Relaxed structures from a DFT study of NH2 adsorbed on a free monolayer of h-BN

They can include metastable forms and reference structures, such as a clean host or a free molecule. Learned potentials proposed many of the starting structures, and made any amorphous part.

A slab (B25H2N26, net moment 1 μB), relaxed in r2SCAN+rVV10 with the first atom held:
53
Lattice="12.5026 0 0 -6.2513 10.8276 0 0 0 17" pbc="T T F"
B 0 1.444 5.028
N 1.247 0.722 5.032
N 11.249 0.723 5.032
N -0.003 2.888 5.035
N 2.498 2.887 5.034
N 4.997 2.89 5.024
N 7.498 2.89 5.019
N 9.999 2.888 5.033
B -1.254 3.61 5.029
B 1.249 3.607 5.03
B 3.749 3.607 5.009
B 6.246 3.609 4.999
B 8.746 3.61 5.007
N -1.254 5.053 5.034
N 1.247 5.053 5.034
N 3.748 5.052 4.983
N 6.247 5.055 4.964
N 8.748 5.054 4.982
B -2.505 5.777 5.007
B 2.499 5.769 5.007
B 4.998 5.774 4.967
B 7.497 5.776 4.965
N -2.506 7.218 5.019
N 2.499 7.214 5.021
N 4.996 7.22 4.966
N 7.497 7.219 4.964
B -3.755 7.942 4.999
B 3.75 7.939 4.998
B 6.249 7.941 4.966
N -3.756 9.383 5.024
N 3.752 9.385 5.02
N 6.249 9.385 4.982
B -5.001 10.106 5.008
B 5.004 10.108 5.005
N 3.747 0.723 5.133
N 8.75 0.723 5.136
B 2.503 1.441 5.064
B 5.005 1.444 5.126
B 7.482 1.446 5.121
B 9.999 1.446 5.063
B -0.005 5.774 5.065
N -0.003 7.218 5.138
B 1.251 7.924 5.117
B -1.264 7.954 5.122
B -2.5 10.1 5.127
B 2.514 10.111 5.116
N 6.247 0.743 5.223
N -1.272 9.375 5.224
N 1.266 9.373 5.197
B -0.016 10.113 5.566
N 0.267 9.951 7.158
H 0.198 9.027 7.574
H 1.032 10.473 7.575

A slab (B25H2N26, net moment 1 μB), relaxed in r2SCAN+rVV10 with the first atom held:
53
Lattice="12.5026 0 0 -6.2513 10.8276 0 0 0 17" pbc="T T F"
B 0 1.444 5.028
N 6.252 0.737 4.425
B 0 5.793 4.447
N -2.501 7.235 4.426
N 0 7.232 4.409
N 2.502 7.235 4.426
B -1.251 7.957 4.409
B 1.252 7.957 4.409
N -1.249 9.398 4.407
N 1.25 9.398 4.406
B -2.501 10.12 4.445
B 0 10.12 4.407
B 2.502 10.12 4.444
N 3.753 0.736 4.468
N 8.75 0.736 4.467
B 5 1.457 4.452
B 7.503 1.457 4.452
N 5.002 2.903 4.479
N 7.502 2.903 4.479
B 3.752 3.624 4.513
B 6.252 3.625 4.474
B 8.751 3.624 4.512
N -1.253 5.072 4.471
N 1.254 5.072 4.471
N 3.752 5.069 4.479
N 6.252 5.069 4.479
N 8.752 5.069 4.479
B -2.505 5.795 4.453
B 2.506 5.795 4.453
B 5.003 5.793 4.474
B 7.501 5.793 4.474
N 5.002 7.235 4.478
N 7.502 7.235 4.478
B -3.752 7.959 4.454
B 3.753 7.959 4.453
B 6.252 7.963 4.51
N -3.748 9.398 4.471
N 3.749 9.398 4.471
B 2.494 1.444 4.576
B 10.009 1.444 4.575
N 2.502 2.904 4.591
N 10.002 2.904 4.59
B -1.262 3.636 4.572
B 1.263 3.636 4.573
N 6.252 9.399 4.585
B -4.997 10.128 4.579
B 4.998 10.128 4.579
N 1.268 0.726 4.683
N 11.235 0.726 4.682
N 0 2.925 4.66
N -0.001 1.766 6.619
H -0.837 2.165 7.035
H 0.831 2.171 7.038

A slab (B25H2N26, net moment 1 μB), relaxed in r2SCAN+rVV10 with the first atom held:
53
Lattice="12.5026 0 0 -6.2513 10.8276 0 0 0 17" pbc="T T F"
B 0 1.444 5.028
N 1.248 0.722 5.012
N 3.751 0.722 5.015
N 6.25 0.722 5.034
N 8.751 0.722 5.039
N 11.251 0.723 5.033
B 2.496 1.445 5.031
B 5 1.444 5.024
B 7.502 1.444 5.038
B 10.002 1.444 5.038
N -0.001 2.888 5.031
N 2.499 2.889 5.02
N 5 2.888 5.039
N 7.5 2.888 5.042
N 10.001 2.888 5.04
B -1.25 3.609 5.038
B 1.249 3.609 5.031
B 3.747 3.61 5.029
B 6.251 3.61 5.041
B 8.752 3.61 5.042
N -1.251 5.053 5.04
N 1.249 5.053 5.036
N 3.749 5.053 5.035
N 6.25 5.053 5.042
N 8.751 5.053 5.043
B -2.501 5.775 5.042
B -0.001 5.775 5.039
B 2.499 5.775 5.036
B 4.999 5.776 5.039
B 7.501 5.776 5.042
N -2.502 7.219 5.041
N -0.001 7.219 5.04
N 2.499 7.219 5.039
N 5 7.219 5.039
N 7.5 7.219 5.04
B -3.752 7.941 5.038
B -1.251 7.94 5.039
B 1.249 7.94 5.039
B 3.75 7.941 5.038
B 6.25 7.942 5.038
N -3.752 9.385 5.031
N -1.251 9.384 5.036
N 1.249 9.384 5.038
N 3.75 9.384 5.038
N 6.25 9.385 5.033
B -5.003 10.109 5.027
B -2.502 10.105 5.024
B -0.001 10.106 5.034
B 2.5 10.106 5.038
B 5 10.107 5.035
N 3.211 1.188 7.847
H 3.968 1.88 7.802
H 3.716 0.307 7.998
